Relaxed structures from a DFT study of Al(N(CH3)2)(C2H5) adsorbed on Al-terminated Al3Ta(110)

They can include metastable forms and reference structures, such as a clean host or a free molecule. Learned potentials proposed many of the starting structures, and made any amorphous part.

A slab (Al67C4H11NTa18), relaxed in rev-vdW-DF2 with the first 48 atoms held:
101
Lattice="10.8783 0 0 -2.7196 12.8247 0 0 0 27.5" pbc="T T F"
Al 1.36 2.138 6
Al 4.079 2.138 6
Al 6.799 2.138 6
Al 9.518 2.138 6
Al -1.36 6.412 6
Al 1.36 6.412 6
Al 4.079 6.412 6
Al 6.799 6.412 6
Al -1.36 10.687 6
Al 1.36 10.687 6
Al 4.079 10.687 6
Al 6.799 10.687 6
Al 0 0 7.36
Ta 2.72 0 7.36
Al 5.439 0 7.36
Ta 8.159 0 7.36
Ta 0 4.275 7.36
Al 2.72 4.275 7.36
Ta 5.439 4.275 7.36
Al 8.159 4.275 7.36
Al 0 8.55 7.36
Ta 2.72 8.55 7.36
Al 5.439 8.55 7.36
Ta 8.159 8.55 7.36
Al 1.36 2.138 8.72
Al 4.079 2.138 8.72
Al 6.799 2.138 8.72
Al 9.518 2.138 8.72
Al -1.36 6.412 8.72
Al 1.36 6.412 8.72
Al 4.079 6.412 8.72
Al 6.799 6.412 8.72
Al -1.36 10.687 8.72
Al 1.36 10.687 8.72
Al 4.079 10.687 8.72
Al 6.799 10.687 8.72
Ta 0 0 10.079
Al 2.72 0 10.079
Ta 5.439 0 10.079
Al 8.159 0 10.079
Al 0 4.275 10.079
Ta 2.72 4.275 10.079
Al 5.439 4.275 10.079
Ta 8.159 4.275 10.079
Ta 0 8.55 10.079
Al 2.72 8.55 10.079
Ta 5.439 8.55 10.079
Al 8.159 8.55 10.079
Al 1.36 2.135 11.413
Al 4.078 2.143 11.417
Al 6.801 2.137 11.415
Al 9.519 2.132 11.411
Al 1.364 6.421 11.397
Al 4.077 6.41 11.445
Al 6.794 6.407 11.394
Al 9.514 6.41 11.408
Al -1.362 10.69 11.413
Al 1.359 10.691 11.39
Al 4.079 10.685 11.414
Al 6.798 10.688 11.416
Ta 2.716 0.004 12.786
Ta 8.159 0.002 12.789
Ta 0 4.263 12.776
Ta 5.451 4.283 12.791
Ta 8.154 8.55 12.779
Ta 2.707 8.552 12.815
Al 5.44 0.012 13.019
Al 10.876 0.001 13.008
Al 2.733 4.294 13.03
Al 8.17 4.257 12.992
Al 5.439 8.515 12.982
Al -0.026 8.558 12.963
Al 1.295 6.367 13.997
Al 6.846 6.385 14.002
Al 1.33 10.716 14.003
Al 4.101 10.703 14.046
Al 1.363 2.14 14.052
Al 4.081 2.147 14.06
Al 6.795 2.146 14.056
Al 9.518 2.133 14.052
Al 9.511 6.41 14.053
Al -1.375 10.691 14.052
Al 6.796 10.681 14.055
Al 4.148 6.38 14.204
Al 2.596 8.309 15.527
N 3.927 6.951 16.116
H 5.517 8.367 16.134
H 2.484 5.448 16.549
C 5.114 7.552 16.757
H 5.913 6.8 16.9
H 0.596 9.181 16.864
H 2.191 11.178 16.88
C 3.397 5.883 16.988
H 4.139 5.073 17.103
C 1.664 9.053 17.121
C 2.234 10.384 17.646
H 4.853 7.962 17.75
H 1.684 8.296 17.926
H 3.291 10.291 17.943
H 3.15 6.277 17.99
H 1.679 10.757 18.522

A slab (Al67C4H11NTa18), relaxed in rev-vdW-DF2 with the first 48 atoms held:
101
Lattice="10.8783 0 0 -2.7196 12.8247 0 0 0 27.5" pbc="T T F"
Al 1.36 2.138 6
Al 4.079 2.138 6
Al 6.799 2.138 6
Al 9.518 2.138 6
Al -1.36 6.412 6
Al 1.36 6.412 6
Al 4.079 6.412 6
Al 6.799 6.412 6
Al -1.36 10.687 6
Al 1.36 10.687 6
Al 4.079 10.687 6
Al 6.799 10.687 6
Al 0 0 7.36
Ta 2.72 0 7.36
Al 5.439 0 7.36
Ta 8.159 0 7.36
Ta 0 4.275 7.36
Al 2.72 4.275 7.36
Ta 5.439 4.275 7.36
Al 8.159 4.275 7.36
Al 0 8.55 7.36
Ta 2.72 8.55 7.36
Al 5.439 8.55 7.36
Ta 8.159 8.55 7.36
Al 1.36 2.138 8.72
Al 4.079 2.138 8.72
Al 6.799 2.138 8.72
Al 9.518 2.138 8.72
Al -1.36 6.412 8.72
Al 1.36 6.412 8.72
Al 4.079 6.412 8.72
Al 6.799 6.412 8.72
Al -1.36 10.687 8.72
Al 1.36 10.687 8.72
Al 4.079 10.687 8.72
Al 6.799 10.687 8.72
Ta 0 0 10.079
Al 2.72 0 10.079
Ta 5.439 0 10.079
Al 8.159 0 10.079
Al 0 4.275 10.079
Ta 2.72 4.275 10.079
Al 5.439 4.275 10.079
Ta 8.159 4.275 10.079
Ta 0 8.55 10.079
Al 2.72 8.55 10.079
Ta 5.439 8.55 10.079
Al 8.159 8.55 10.079
Al 1.356 2.143 11.392
Al 4.076 2.14 11.407
Al 6.801 2.13 11.392
Al 9.515 2.14 11.446
Al -1.36 6.41 11.416
Al 1.36 6.414 11.412
Al 4.079 6.415 11.411
Al 6.802 6.413 11.417
Al -1.362 10.686 11.415
Al 1.356 10.683 11.412
Al 4.08 10.684 11.394
Al 6.799 10.692 11.42
Ta 2.713 0 12.778
Ta 8.143 0.002 12.814
Ta 0.013 4.27 12.791
Ta 5.441 4.279 12.776
Ta 2.715 8.543 12.787
Ta 8.159 8.547 12.789
Al -0.001 0.035 12.979
Al 2.733 4.293 12.99
Al 8.172 4.256 13.03
Al -0.005 8.547 13.011
Al 5.441 8.54 13.02
Al 2.692 12.814 12.966
Al 4.072 2.138 14.047
Al 1.407 2.166 14
Al 6.74 2.171 13.988
Al 4.047 10.654 14.01
Al 1.356 6.404 14.051
Al 4.082 6.414 14.055
Al 6.802 6.408 14.056
Al 9.519 6.404 14.058
Al -1.361 10.695 14.055
Al 1.344 10.684 14.053
Al 6.817 10.669 14.059
Al 9.589 2.174 14.204
Al 8.092 0.19 15.524
H 0.145 0.235 16.131
N 9.38 1.587 16.112
H 7.882 3.039 16.54
H 2.356 12.786 16.469
C 10.583 1.028 16.758
H 0.472 1.809 16.916
C 8.796 2.62 16.993
H 9.51 3.45 17.143
H 4.304 11.244 17.068
C 4.403 12.343 17.132
C 5.73 0.144 17.338
H 5.787 1.236 17.47
H 10.331 0.597 17.744
H 8.536 2.198 17.98
H 5.033 12.524 18.024
H 2.497 12.557 18.223

A slab (Al67C4H11NTa18), relaxed in rev-vdW-DF2 with the first 48 atoms held:
101
Lattice="10.8783 0 0 -2.7196 12.8247 0 0 0 27.5" pbc="T T F"
Al 1.36 2.138 6
Al 4.079 2.138 6
Al 6.799 2.138 6
Al 9.518 2.138 6
Al -1.36 6.412 6
Al 1.36 6.412 6
Al 4.079 6.412 6
Al 6.799 6.412 6
Al -1.36 10.687 6
Al 1.36 10.687 6
Al 4.079 10.687 6
Al 6.799 10.687 6
Al 0 0 7.36
Ta 2.72 0 7.36
Al 5.439 0 7.36
Ta 8.159 0 7.36
Ta 0 4.275 7.36
Al 2.72 4.275 7.36
Ta 5.439 4.275 7.36
Al 8.159 4.275 7.36
Al 0 8.55 7.36
Ta 2.72 8.55 7.36
Al 5.439 8.55 7.36
Ta 8.159 8.55 7.36
Al 1.36 2.138 8.72
Al 4.079 2.138 8.72
Al 6.799 2.138 8.72
Al 9.518 2.138 8.72
Al -1.36 6.412 8.72
Al 1.36 6.412 8.72
Al 4.079 6.412 8.72
Al 6.799 6.412 8.72
Al -1.36 10.687 8.72
Al 1.36 10.687 8.72
Al 4.079 10.687 8.72
Al 6.799 10.687 8.72
Ta 0 0 10.079
Al 2.72 0 10.079
Ta 5.439 0 10.079
Al 8.159 0 10.079
Al 0 4.275 10.079
Ta 2.72 4.275 10.079
Al 5.439 4.275 10.079
Ta 8.159 4.275 10.079
Ta 0 8.55 10.079
Al 2.72 8.55 10.079
Ta 5.439 8.55 10.079
Al 8.159 8.55 10.079
Al 1.358 2.135 11.445
Al 4.075 2.132 11.392
Al 6.794 2.135 11.407
Al 9.522 2.145 11.392
Al -1.361 6.417 11.393
Al 1.359 6.409 11.419
Al 4.078 6.413 11.415
Al 6.796 6.416 11.413
Al -1.361 10.693 11.417
Al 1.363 10.687 11.415
Al 4.08 10.682 11.411
Al 6.799 10.685 11.413
Ta 2.732 0.009 12.79
Ta -0.015 4.275 12.815
Ta 5.434 4.275 12.777
Ta 2.72 8.552 12.789
Ta 8.155 8.556 12.786
Ta 5.441 12.816 12.779
Al 0.015 0.019 13.031
Al 2.719 4.241 12.979
Al 8.131 4.286 12.966
Al 0.001 8.563 13.02
Al 5.436 8.551 13.008
Al 2.732 12.807 12.991
Al 4.127 2.11 14
Al 6.793 2.136 14.047
Al 9.461 2.103 13.986
Al 9.488 6.446 14.009
Al 1.38 6.433 14.056
Al 4.077 6.405 14.056
Al 6.783 6.417 14.053
Al -1.357 10.698 14.059
Al 1.357 10.697 14.055
Al 4.079 10.684 14.053
Al 6.802 10.691 14.052
Al 1.429 2.103 14.205
Al -0.066 4.091 15.523
N 1.218 2.691 16.113
H 2.864 4.041 16.131
H 10.595 1.244 16.543
H 7.8 4.353 16.465
C 2.423 3.25 16.759
H 3.188 2.467 16.918
C 0.632 1.661 16.995
H 1.343 0.829 17.146
C 9.852 4.775 17.13
H -1.111 5.876 17.063
C 8.451 4.169 17.336
H 8.494 3.077 17.477
H 2.17 3.683 17.744
H 0.374 2.085 17.982
H -0.4 4.588 18.023
H 7.941 4.593 18.218

A slab (Al67C4H11NTa18), relaxed in rev-vdW-DF2 with the first 48 atoms held:
101
Lattice="10.8783 0 0 -2.7196 12.8247 0 0 0 27.5" pbc="T T F"
Al 1.36 2.138 6
Al 4.079 2.138 6
Al 6.799 2.138 6
Al 9.518 2.138 6
Al -1.36 6.412 6
Al 1.36 6.412 6
Al 4.079 6.412 6
Al 6.799 6.412 6
Al -1.36 10.687 6
Al 1.36 10.687 6
Al 4.079 10.687 6
Al 6.799 10.687 6
Al 0 0 7.36
Ta 2.72 0 7.36
Al 5.439 0 7.36
Ta 8.159 0 7.36
Ta 0 4.275 7.36
Al 2.72 4.275 7.36
Ta 5.439 4.275 7.36
Al 8.159 4.275 7.36
Al 0 8.55 7.36
Ta 2.72 8.55 7.36
Al 5.439 8.55 7.36
Ta 8.159 8.55 7.36
Al 1.36 2.138 8.72
Al 4.079 2.138 8.72
Al 6.799 2.138 8.72
Al 9.518 2.138 8.72
Al -1.36 6.412 8.72
Al 1.36 6.412 8.72
Al 4.079 6.412 8.72
Al 6.799 6.412 8.72
Al -1.36 10.687 8.72
Al 1.36 10.687 8.72
Al 4.079 10.687 8.72
Al 6.799 10.687 8.72
Ta 0 0 10.079
Al 2.72 0 10.079
Ta 5.439 0 10.079
Al 8.159 0 10.079
Al 0 4.275 10.079
Ta 2.72 4.275 10.079
Al 5.439 4.275 10.079
Ta 8.159 4.275 10.079
Ta 0 8.55 10.079
Al 2.72 8.55 10.079
Ta 5.439 8.55 10.079
Al 8.159 8.55 10.079
Al 1.361 2.14 11.411
Al 4.082 2.138 11.417
Al 6.799 2.136 11.415
Al 9.519 2.139 11.412
Al 1.36 6.411 11.39
Al 4.08 6.417 11.422
Al 6.796 6.41 11.416
Al 9.515 6.409 11.405
Al -1.362 10.69 11.41
Al 1.362 10.678 11.399
Al 4.076 10.689 11.443
Al 6.795 10.692 11.389
Ta 2.722 0.007 12.776
Ta -0.005 4.273 12.784
Ta 5.439 4.272 12.79
Ta 8.153 8.548 12.779
Ta 2.704 8.553 12.831
Ta 5.454 12.821 12.786
Al 0.016 0.02 12.991
Al 2.722 4.263 13.018
Al 8.153 4.268 13.008
Al -0.028 8.54 12.969
Al 5.439 8.582 12.982
Al 2.732 12.807 13.025
Al 9.516 2.131 14.05
Al 1.331 6.378 14.002
Al 9.499 6.403 14.035
Al 1.297 10.726 14.002
Al 6.852 10.719 13.994
Al 1.361 2.143 14.055
Al 4.082 2.133 14.056
Al 6.801 2.127 14.057
Al 4.097 6.393 14.063
Al 6.796 6.419 14.056
Al -1.365 10.688 14.055
Al 4.159 10.734 14.19
Al 2.668 8.792 15.555
H 5.589 8.801 16.133
N 3.978 10.192 16.104
H 2.507 11.671 16.534
H -0.161 7.593 16.724
C 5.185 9.629 16.739
H 0.982 6.236 16.791
H 5.976 10.396 16.844
C 3.444 11.273 16.959
H 4.167 12.107 17.025
C 0.709 7.192 17.272
C 1.875 8.184 17.276
H 4.951 9.245 17.748
H 1.573 9.104 17.812
H 2.714 7.771 17.869
H 3.237 10.906 17.979
H 0.365 6.941 18.289

A slab (Al67C4H11NTa18), relaxed in rev-vdW-DF2 with the first 48 atoms held:
101
Lattice="10.8783 0 0 -2.7196 12.8247 0 0 0 27.5" pbc="T T F"
Al 1.36 2.138 6
Al 4.079 2.138 6
Al 6.799 2.138 6
Al 9.518 2.138 6
Al -1.36 6.412 6
Al 1.36 6.412 6
Al 4.079 6.412 6
Al 6.799 6.412 6
Al -1.36 10.687 6
Al 1.36 10.687 6
Al 4.079 10.687 6
Al 6.799 10.687 6
Al 0 0 7.36
Ta 2.72 0 7.36
Al 5.439 0 7.36
Ta 8.159 0 7.36
Ta 0 4.275 7.36
Al 2.72 4.275 7.36
Ta 5.439 4.275 7.36
Al 8.159 4.275 7.36
Al 0 8.55 7.36
Ta 2.72 8.55 7.36
Al 5.439 8.55 7.36
Ta 8.159 8.55 7.36
Al 1.36 2.138 8.72
Al 4.079 2.138 8.72
Al 6.799 2.138 8.72
Al 9.518 2.138 8.72
Al -1.36 6.412 8.72
Al 1.36 6.412 8.72
Al 4.079 6.412 8.72
Al 6.799 6.412 8.72
Al -1.36 10.687 8.72
Al 1.36 10.687 8.72
Al 4.079 10.687 8.72
Al 6.799 10.687 8.72
Ta 0 0 10.079
Al 2.72 0 10.079
Ta 5.439 0 10.079
Al 8.159 0 10.079
Al 0 4.275 10.079
Ta 2.72 4.275 10.079
Al 5.439 4.275 10.079
Ta 8.159 4.275 10.079
Ta 0 8.55 10.079
Al 2.72 8.55 10.079
Ta 5.439 8.55 10.079
Al 8.159 8.55 10.079
Al 1.36 2.135 11.416
Al 4.08 2.139 11.413
Al 6.799 2.14 11.412
Al 9.521 2.138 11.418
Al -1.359 6.415 11.414
Al 1.357 6.411 11.416
Al 4.076 6.409 11.412
Al 6.8 6.41 11.391
Al -1.363 10.69 11.446
Al 1.356 10.693 11.393
Al 4.076 10.689 11.409
Al 6.801 10.678 11.398
Ta 8.159 0.006 12.774
Ta 0 4.272 12.79
Ta 5.435 4.271 12.787
Ta 2.714 8.549 12.78
Ta 8.146 8.549 12.814
Ta 0.013 12.82 12.791
Al 5.453 0.018 12.992
Al 2.715 4.272 13.011
Al 8.16 4.265 13.018
Al 5.413 8.542 12.963
Al 0 8.585 12.981
Al -2.707 12.805 13.028
Al -1.34 6.398 14.047
Al 6.767 6.383 14.002
Al 1.407 10.716 14.002
Al 6.734 10.729 14
Al 1.36 2.129 14.057
Al 4.076 2.13 14.051
Al 6.801 2.141 14.057
Al 9.519 2.133 14.057
Al 1.359 6.419 14.055
Al 4.065 6.409 14.052
Al 4.072 10.688 14.054
Al -1.289 10.723 14.203
Al 8.046 8.786 15.528
H 0.088 8.741 16.135
N -1.507 10.151 16.114
H 7.921 11.649 16.548
C -0.318 9.556 16.756
H 7.707 5.908 16.876
H 6.071 7.871 16.879
H 0.479 10.312 16.896
C -2.042 11.217 16.987
C 7.139 8.021 17.126
H -1.303 12.031 17.101
C 7.741 6.702 17.643
H -0.576 9.148 17.75
H 8.799 6.815 17.93
H 7.151 8.777 17.932
H -2.287 10.823 17.988
H 7.203 6.316 18.524
